Relaxed surfaces of La4PbSb2 (I-42d)

Miller indices refer to the conventional cell with roughly a = 9.7 Å, c = 9.7 Å. A slab's termination, or an adsorbate's site, needn't be the most stable one. Unless it was free, the lattice is the bulk crystal's, which may come from another functional.

A (100) slab (48 La, 12 Pb and 24 Sb atoms, net moment 19.8 μB), relaxed in r2SCAN+rVV10 with the first 34 atoms held:
84
Lattice="9.7434 0 0 0 19.495 0 0 0 30.2612" pbc="T T F"
La 0.546 0.674 12.694
La 1.89 4.199 12.694
La 0.546 10.422 12.694
La 1.89 13.947 12.694
Sb 1.218 7.311 13.191
Sb 1.218 17.058 13.191
La 7.853 6.605 13.75
La 4.326 8.016 13.75
La 7.853 16.352 13.75
La 4.326 17.764 13.75
Pb 7.308 0 14.425
Pb 4.872 4.874 14.425
Pb 7.308 9.747 14.425
Pb 4.872 14.621 14.425
La 4.326 1.731 15.099
La 7.853 3.143 15.099
La 4.326 11.479 15.099
La 7.853 12.89 15.099
Sb 1.218 2.437 15.659
Sb 1.218 12.184 15.659
La 1.89 5.548 16.156
La 0.546 9.073 16.156
La 1.89 15.296 16.156
La 0.546 18.82 16.156
Sb 8.525 6.108 16.862
Sb 3.654 8.513 16.862
Sb 8.525 15.856 16.862
Sb 3.654 18.261 16.862
La 5.417 5.548 17.567
La 6.762 9.073 17.567
La 5.417 15.296 17.567
La 6.762 18.82 17.567
Sb 6.09 2.437 18.064
Sb 6.09 12.184 18.064
La 5.365 5.555 8.157
La 5.365 15.303 8.157
Sb 6.067 2.496 8.457
Sb 6.067 12.243 8.457
La 9.147 3.096 8.931
La 9.147 12.844 8.931
La 3.032 1.803 8.969
La 3.032 11.55 8.969
Pb 2.322 4.909 9.356
Pb 2.322 14.656 9.356
Pb 0.235 0.047 9.469
Pb 0.235 9.794 9.469
La 9.195 6.684 10.263
La 9.195 16.432 10.263
La 2.927 7.97 10.431
La 2.927 17.718 10.431
Sb 6.065 7.242 10.843
Sb 6.065 16.99 10.843
La 6.791 0.552 11.064
La 6.791 10.299 11.064
La 5.44 4.141 11.324
La 5.44 13.888 11.324
Sb 3.695 1.225 11.991
Sb 8.548 3.618 11.982
Sb 3.695 10.973 11.991
Sb 8.548 13.365 11.982
La 2.989 1.827 18.432
La 9.19 3.052 18.434
La 2.989 11.574 18.432
La 9.19 12.8 18.434
Pb 2.273 4.941 19.501
Pb 0.16 9.681 19.497
Pb 2.273 14.689 19.501
Pb 0.16 19.429 19.497
La 9.082 6.455 20.039
La 3.094 8.167 20.037
La 9.082 16.203 20.039
La 3.094 17.914 20.037
Sb 6.089 7.314 20.339
Sb 6.089 17.061 20.339
La 7.031 0.663 21.005
La 5.15 4.213 21
La 7.031 10.41 21.005
La 5.15 13.961 21
Sb 4.038 1.202 21.615
La 1.217 2.438 21.605
Sb 8.141 3.673 21.622
Sb 4.038 10.949 21.615
La 1.217 12.185 21.605
Sb 8.141 13.421 21.622

A (100) slab (24 La, 6 Pb and 12 Sb atoms, net moment 8.3 μB), relaxed in r2SCAN+rVV10 with the first 17 atoms held:
42
Lattice="9.7475 0 0 0 9.7434 0 0 0 29.7014" pbc="T T F"
Sb 2.437 1.218 12.134
La 1.731 4.326 12.694
La 3.143 7.853 12.694
Pb 4.874 4.872 13.368
Pb 0 7.308 13.368
La 8.016 4.326 14.043
La 6.605 7.853 14.043
Sb 7.311 1.218 14.603
La 0.674 0.546 15.099
La 4.199 1.89 15.099
Sb 1.234 3.654 15.805
Sb 3.639 8.525 15.805
La 4.199 5.417 16.511
La 0.674 6.762 16.511
Sb 7.311 6.09 17.008
La 8.016 2.981 17.567
La 6.605 9.198 17.567
La 7.934 2.932 7.965
La 6.688 9.247 7.965
Pb 9.728 0.228 8.423
Pb 4.893 2.208 8.423
La 1.819 2.993 9.289
La 3.055 9.186 9.289
Sb 2.437 6.09 9.847
La 5.474 5.357 10.154
La 9.147 6.822 10.154
Sb 8.496 3.704 10.929
Sb 6.126 8.476 10.929
La 9.065 0.549 11.636
La 5.556 1.886 11.636
Pb 0.032 0.013 18.224
Pb 4.842 2.423 18.224
La 1.74 3.047 19.068
La 3.134 9.132 19.068
Sb 2.437 6.09 19.33
La 5.548 5.537 19.858
La 9.073 6.642 19.858
Sb 8.163 3.663 20.77
Sb 6.459 8.516 20.77
La 9.157 0.702 21.272
La 5.465 1.734 21.272
Sb 2.437 1.218 21.683

A (001) slab (48 La, 12 Pb and 24 Sb atoms, net moment 20.2 μB), relaxed in r2SCAN+rVV10 with the first 34 atoms held:
84
Lattice="9.7475 0 0 0 19.495 0 0 0 30.2551" pbc="T T F"
La 4.199 3.143 12.692
La 5.548 6.605 12.692
La 4.199 12.89 12.692
La 5.548 16.352 12.692
Pb 4.874 0 13.237
Pb 4.874 9.747 13.237
La 8.016 0.674 13.783
La 1.731 9.073 13.783
La 8.016 10.422 13.783
La 1.731 18.82 13.783
Sb 1.234 2.437 14.455
Sb 8.513 7.311 14.455
Sb 1.234 12.184 14.455
Sb 8.513 17.058 14.455
La 8.016 4.199 15.128
La 1.731 5.548 15.128
La 8.016 13.947 15.128
La 1.731 15.296 15.128
Pb 4.874 4.874 15.673
Pb 4.874 14.621 15.673
La 4.199 1.731 16.219
La 5.548 8.016 16.219
La 4.199 11.479 16.219
La 5.548 17.764 16.219
Sb 7.311 1.234 16.891
Sb 2.437 8.513 16.891
Sb 7.311 10.982 16.891
Sb 2.437 18.261 16.891
La 0.674 1.731 17.563
La 9.073 8.016 17.563
La 0.674 11.479 17.563
La 9.073 17.764 17.563
Pb 0 4.874 18.109
Pb 0 14.621 18.109
La 0.999 1.674 8.095
La 0.999 11.422 8.095
Pb 0.037 4.658 8.449
Pb 0.037 14.405 8.449
La 6.669 4.262 9.002
La 6.669 14.009 9.002
La 3.093 5.426 9.055
La 3.093 15.174 9.055
Sb 3.869 2.355 9.403
Sb 3.869 12.102 9.403
Sb 5.847 7.295 9.482
Sb 5.847 17.043 9.482
La 6.659 0.613 10.32
La 6.659 10.361 10.32
La 3.205 9.061 10.436
La 3.205 18.809 10.436
Pb 0.062 0.085 10.763
Pb 0.062 9.832 10.763
La 9.023 6.749 11.109
La 9.023 16.496 11.109
La 0.641 3.201 11.422
La 0.641 12.949 11.422
Sb 7.292 3.668 12.027
Sb 2.38 6.108 12.031
Sb 7.292 13.415 12.027
Sb 2.38 15.855 12.031
La 6.629 4.282 18.47
La 3.123 5.469 18.472
La 6.629 14.029 18.47
La 3.123 15.217 18.472
Sb 3.819 2.372 19.536
Sb 5.931 7.381 19.533
Sb 3.819 12.12 19.536
Sb 5.931 17.128 19.533
La 6.745 0.852 20.059
La 3.006 8.9 20.058
La 6.745 10.599 20.059
La 3.006 18.648 20.058
Pb 0.001 0.001 20.397
Pb 0.001 9.749 20.397
La 0.938 3.102 21.058
La 8.807 6.654 21.068
La 0.938 12.85 21.058
La 8.807 16.402 21.068
La 4.874 4.881 21.556
La 4.874 14.628 21.556
Sb 7.681 3.629 21.671
Sb 2.065 6.124 21.67
Sb 7.681 13.376 21.671
Sb 2.065 15.871 21.67

A (211) slab (24 La, 6 Pb and 12 Sb atoms, net moment 10.9 μB), relaxed in r2SCAN+rVV10 with the first 18 atoms held:
42
Lattice="8.4404 0 0 -0.0047 13.7821 0 0 0 27.2893" pbc="T T F"
La 1.706 2.612 11.498
La 5.96 9.481 11.511
La 7.369 5.06 11.81
La 3.109 6.986 11.799
La 0.481 12.902 12.363
La 4.701 12.924 12.401
Pb 7.037 1.727 12.872
Sb 2.823 10.33 12.865
La 4.518 3.563 13.827
La 0.298 8.528 13.787
Sb 1.4 5.184 13.873
Pb 5.629 6.896 13.867
Sb 2.808 0.866 14.351
Sb 7.043 11.203 14.377
La 0.336 2.591 15.49
La 4.518 9.504 15.477
La 5.926 0.096 15.778
La 1.74 11.952 15.789
La 0.305 0.429 8.121
La 4.625 11.731 8.064
La 1.999 5.914 8.64
La 6.188 6.212 8.662
Sb 8.26 3.579 8.786
Pb 4.041 8.599 8.76
La 5.858 1.642 9.85
La 1.597 10.446 9.903
Sb 7.04 12.158 9.916
Pb 2.837 13.7 9.872
Sb 4.261 4.35 10.422
Sb 0.043 7.717 10.422
La 3.253 5.967 16.595
La 7.467 6.115 16.636
Sb 5.556 3.384 16.832
Pb 1.288 8.663 16.853
La 2.989 1.546 17.732
La 7.2 10.574 17.748
Sb 4.282 12.12 17.855
Pb 0.051 13.698 17.902
Sb 1.194 4.22 18.317
Sb 5.405 7.878 18.318
La 7.301 2.45 19.186
La 3.073 9.645 19.168

A (301) slab (32 La, 8 Pb and 16 Sb atoms, net moment 13.4 μB), relaxed in r2SCAN+rVV10 with the first 25 atoms held:
56
Lattice="9.7475 0 0 4.8737 15.4063 0 0 0 27.6258" pbc="T T F"
La 4.199 2.603 12.13
Sb 7.311 8.466 12.073
Pb 4.874 12.323 12.058
La 10.422 7.671 12.332
Sb 3.639 5.775 12.443
La 12.89 15.364 12.361
La 8.016 11.592 12.525
La 10.422 3.879 12.555
Sb 7.311 3.084 12.814
La 4.199 8.947 12.757
Pb 9.747 14.633 12.829
La 6.605 14.938 13.641
Sb 10.982 10.396 13.985
La 6.605 5.855 14.328
Pb 9.747 6.159 15.14
Sb 2.437 2.303 15.156
La 4.199 11.846 15.212
La 5.548 1.508 15.414
La 8.016 9.201 15.444
Sb 13.387 15.018 15.526
La 3.143 5.428 15.608
La 10.422 13.122 15.637
La 9.073 2.783 15.84
Pb 4.874 8.47 15.911
Sb 7.311 12.327 15.896
Sb 6.175 7.472 8.04
La 1.833 2.721 8.296
Pb 4.85 3.163 8.987
La 8.991 8.667 8.961
Sb 12.31 14.533 9.106
La 3.318 6.213 9.237
Sb 8.309 11.897 9.297
La 5.615 13.917 9.323
La 7.966 2.255 9.523
Pb 9.899 5.259 9.561
La 5.45 10.071 9.562
La 9.235 15.089 9.621
Sb 12.097 9.151 9.889
La 6.746 5.675 10.537
Sb 1.256 1.158 10.933
La 11.463 12.006 11.028
Sb 6.139 4.239 17.028
La 11.481 8.822 16.988
La 6.612 15.095 17.386
Sb 12.247 11.663 18.163
La 9.246 5.678 18.349
Pb 4.834 0.088 18.429
La 3.055 3.096 18.413
La 5.63 10.851 18.35
La 5.597 6.902 18.625
La 12.848 14.737 18.599
Sb 8.317 8.846 18.673
La 9.105 12.039 18.76
Sb 2.559 6.247 18.86
Pb 9.742 2.16 19.029
La 6.687 2.615 19.607

A (310) slab (32 La, 8 Pb and 16 Sb atoms, net moment 13.9 μB), relaxed in r2SCAN+rVV10 with the first 24 atoms held:
56
Lattice="9.7434 0 0 -4.8717 15.4121 0 0 0 27.1433" pbc="T T F"
Pb 0 6.165 11.217
La 4.326 1.634 11.531
Sb 1.218 1.942 12.378
La 6.762 7.594 12.404
Sb 3.654 13.491 12.358
La 2.981 4.978 12.646
La 0.546 12.644 12.666
Pb -2.436 10.788 12.758
La 7.853 1.187 12.87
La 0.546 8.933 12.85
Sb 6.09 4.223 13.138
La -2.981 13.983 13.112
Sb 3.654 8.086 13.158
La -0.546 4.531 13.985
Pb 4.872 0 14.299
La 4.326 10.881 14.614
Sb -1.218 7.326 15.44
La 1.89 1.429 15.487
Sb 1.218 11.189 15.46
La 5.417 6.479 15.748
La 2.981 14.225 15.728
Pb 2.436 4.624 15.84
La 5.417 2.768 15.933
La -1.89 10.435 15.953
La 4.401 1.327 8.126
Pb 4.944 12.437 8.341
La -0.587 7.775 8.615
Sb 3.619 4.147 9.34
Sb 6.128 8.2 9.279
La 2.017 13.56 9.344
Pb 7.395 1.534 9.481
La 0.542 3.423 9.605
La -2.004 11.212 9.567
La 3.04 7.273 9.841
La -4.265 15.161 9.763
Sb 1.148 10.258 9.874
La 6.666 4.771 10.006
Sb -1.11 14.233 10.122
La 4.272 10.682 10.923
Sb 8.524 1.91 16.192
La 1.859 7.811 16.178
Sb -3.608 13.517 16.227
La -0.545 13.902 17.379
Pb 4.77 9.214 17.474
La -0.43 4.642 17.705
Sb 3.569 1.43 18.51
Sb 6.266 4.905 18.567
La 1.76 10.544 18.612
La 0.472 0.48 18.669
La -2.039 8.003 18.804
La 3.169 4.65 18.929
La 5.444 11.989 18.898
Pb 2.651 13.754 18.959
La 6.739 1.585 19.068
Sb -1.29 11.156 19.122
Sb 1.005 7.156 19.227

A (112) slab (24 La, 6 Pb and 12 Sb atoms, net moment 10.4 μB), relaxed in r2SCAN+rVV10 with the first 18 atoms held:
42
Lattice="8.4404 0 0 0 13.785 0 0 0 27.2343" pbc="T T F"
La 6.744 1.701 11.458
La 2.524 8.638 11.458
La 1.115 4.193 11.798
La 5.335 6.145 11.798
La 3.744 12.04 12.32
La 7.964 12.084 12.32
Sb 1.422 0.85 12.838
Sb 5.642 9.488 12.838
La 3.893 2.699 13.762
Sb 7.031 4.297 13.82
Sb 2.81 6.042 13.82
La 8.113 7.64 13.762
Pb 5.633 0 14.324
Pb 1.413 10.339 14.324
La 8.152 1.745 15.436
La 3.932 8.594 15.436
La 6.743 11.086 15.777
La 2.523 13.038 15.777
La 3.882 10.804 8.069
La 8.102 13.32 8.069
La 6.483 5.037 8.561
La 2.263 5.302 8.561
Sb 0.185 2.671 8.782
Sb 4.405 7.668 8.782
La 2.585 0.763 9.834
La 6.805 9.575 9.834
Sb 1.4 11.298 9.861
Sb 5.621 12.826 9.861
Pb 4.227 3.485 10.349
Pb 0.006 6.854 10.349
La 5.143 5.113 16.538
La 0.923 5.226 16.538
Sb 2.881 2.524 16.773
Sb 7.101 7.814 16.773
La 5.422 0.63 17.723
La 1.201 9.708 17.723
Sb 4.173 11.205 17.813
Sb 8.394 12.918 17.813
Pb 7.157 3.343 18.285
Pb 2.937 6.995 18.285
La 1.122 1.65 19.142
La 5.342 8.689 19.142

A (312) slab (32 La, 8 Pb and 16 Sb atoms, net moment 15.1 μB), relaxed in r2SCAN+rVV10 with the first 27 atoms held:
56
Lattice="8.4404 0 0 2.8072 21.0536 0 0 0 27.5346" pbc="T T F"
La 8.738 12.119 11.711
Sb 7.043 14.858 11.784
La 8.772 20.145 11.9
La 0.486 2.611 12.09
La 4.706 2.64 12.123
Pb 7.037 5.268 12.097
Pb 5.629 10.532 12.097
Sb 1.4 8.852 12.427
La 4.518 7.252 12.688
La 5.921 17.75 12.654
La 10.18 15.86 13.03
Sb 2.828 0.181 13.07
La 4.518 13.397 13.186
Sb 2.808 4.703 13.712
La 3.11 19.639 14.315
Sb 7.048 1.324 14.389
La 8.777 6.611 14.505
La 3.297 10.131 14.695
La 7.518 10.16 14.728
Pb 9.849 12.788 14.702
Pb 8.44 18.052 14.702
Sb 4.212 16.372 15.032
La 5.926 4.216 15.259
La 7.33 14.772 15.293
La 1.745 2.326 15.634
Sb 5.639 7.701 15.674
La 7.33 20.917 15.791
La 4.659 0.573 8.179
La 5.813 4.591 9.187
Sb 4.382 7.443 9.286
Pb 2.832 2.898 9.41
Pb 6.792 18.739 9.388
La 4.787 16.064 9.736
La 8.983 16.385 9.741
Sb 7.016 1.482 9.844
La 3.186 10.268 10.148
La 4.355 20.837 10.156
Sb 2.644 13.769 10.334
La 7.295 8.333 10.451
La 1.854 5.862 10.553
Sb 2.853 18.2 11.16
Sb 5.533 12.188 16.252
La 3.01 6.101 16.865
Sb 1.228 8.926 17.009
La 3.164 14.163 17.05
Pb 4.134 20.331 17.322
Pb 8.525 4.485 17.367
La 10.274 17.84 17.429
La 6.193 17.677 17.463
Sb 4.292 2.923 17.631
La 8.47 12.035 17.655
La 7.226 1.364 17.811
La 7.346 7.226 18.159
Sb 8.639 15.214 18.189
Sb 8.242 19.875 18.863
La 3.114 0.725 19.384

A (321) slab (32 La, 8 Pb and 16 Sb atoms, net moment 15.1 μB), relaxed in r2SCAN+rVV10 with the first 27 atoms held:
56
Lattice="8.4404 0 0 -2.8213 21.0517 0 0 0 27.543" pbc="T T F"
Sb 2.803 6.019 11.774
La 4.513 8.766 11.769
La 4.518 0.754 11.908
Sb 1.395 10.349 12.121
Sb 2.818 15.593 12.104
La 0.476 18.213 12.096
La 4.696 18.228 12.138
Pb 5.624 12.031 12.438
La 1.74 3.099 12.677
La 0.293 13.649 12.669
La 5.921 4.993 13.03
Pb -1.413 20.678 13.09
La 0.332 7.497 13.219
Sb -1.402 16.164 13.754
La 7.33 1.248 14.374
Sb 2.799 19.553 14.379
La 4.514 14.288 14.513
Sb 4.212 2.831 14.726
Sb 5.635 8.075 14.709
La -0.927 10.71 14.743
La 3.293 10.695 14.701
Pb 0 4.513 15.043
La 3.11 6.131 15.274
La 1.735 16.633 15.282
La 5.917 18.527 15.635
Pb 1.404 13.16 15.695
La 0.327 21.031 15.824
La 0.354 20.307 8.337
La 1.58 16.303 9.235
Sb 0.146 13.454 9.293
Sb 2.589 2.221 9.443
Sb -1.42 17.936 9.453
La 4.793 4.546 9.731
La 0.545 4.818 9.76
Pb 2.866 19.397 9.818
La 0.176 0.07 10.149
La -1.003 10.597 10.143
Pb 6.871 7.171 10.327
La 3.036 12.596 10.501
La 6.044 15.027 10.539
Sb 7.066 2.677 11.18
Sb 1.309 8.703 16.235
La -1.211 14.793 16.878
Sb 5.445 11.953 17.014
La 7.391 6.736 17.077
Sb -0.01 0.512 17.306
Sb 4.318 16.358 17.326
La 6.084 3.002 17.366
La 2.025 3.196 17.473
La 4.245 8.856 17.649
Pb 0.052 17.911 17.677
La 3.009 19.561 17.814
Pb 4.42 5.647 18.191
La 3.141 13.667 18.16
Sb 4.048 1.026 18.894
La -1.097 20.169 19.428

A (103) slab (32 La, 8 Pb and 16 Sb atoms, net moment 14.4 μB), relaxed in r2SCAN+rVV10 with the first 24 atoms held:
56
Lattice="9.7475 0 0 4.8737 15.4115 0 0 0 27.1702" pbc="T T F"
La 5.548 0.07 11.201
La 3.143 7.746 11.211
Sb 6.108 9.631 11.291
La 10.422 3.78 11.382
La 12.89 11.515 11.372
La 6.605 6.466 11.637
Sb 2.437 0.754 11.682
Pb 9.747 12.328 11.677
La 9.073 0.495 12.477
Sb 3.639 5.007 12.832
La 9.073 9.519 13.188
La 6.605 3.547 14.027
Sb 12.184 9.26 13.983
Pb 4.874 13.098 13.988
La 10.422 6.234 14.282
La 8.016 13.91 14.292
Sb 6.108 0.383 14.373
La 3.143 2.268 14.453
La 5.548 9.944 14.463
La 11.479 12.63 14.718
Pb 9.747 3.08 14.758
Sb 7.311 6.918 14.763
La 4.199 6.659 15.558
Sb 8.513 11.171 15.913
Sb 7.481 12.188 7.907
Pb 4.979 0.756 7.995
La 11.606 6.571 8.046
Sb 10.785 3.351 8.14
La 5.268 9.761 8.236
La 8.014 1.535 8.297
La 10.569 12.995 8.321
La 8.121 5.38 8.417
La 1.927 0.175 8.511
Pb 5.08 6.508 8.557
Sb 11.943 9.901 8.592
La 8.877 9.599 9.339
Sb 13.499 14.21 9.677
La 4.194 3.537 9.759
Sb 7.27 3.134 10.91
Pb 9.741 6.913 10.947
La 6.643 12.795 10.975
La 9.141 0.242 16.288
Pb 4.685 3.845 17.057
La 11.564 9.719 17.127
La 7.846 4.715 17.339
La 5.502 12.246 17.327
Sb 7.389 15.246 17.26
La 8.013 8.484 17.527
La 5.661 0.806 17.556
Sb 10.77 6.491 17.629
La 1.565 3.101 17.848
Sb 12.143 13.166 17.846
Pb 4.899 9.083 17.864
La 9.114 12.749 18.501
Sb 8.43 2.028 18.791
La 3.883 6.306 19.047
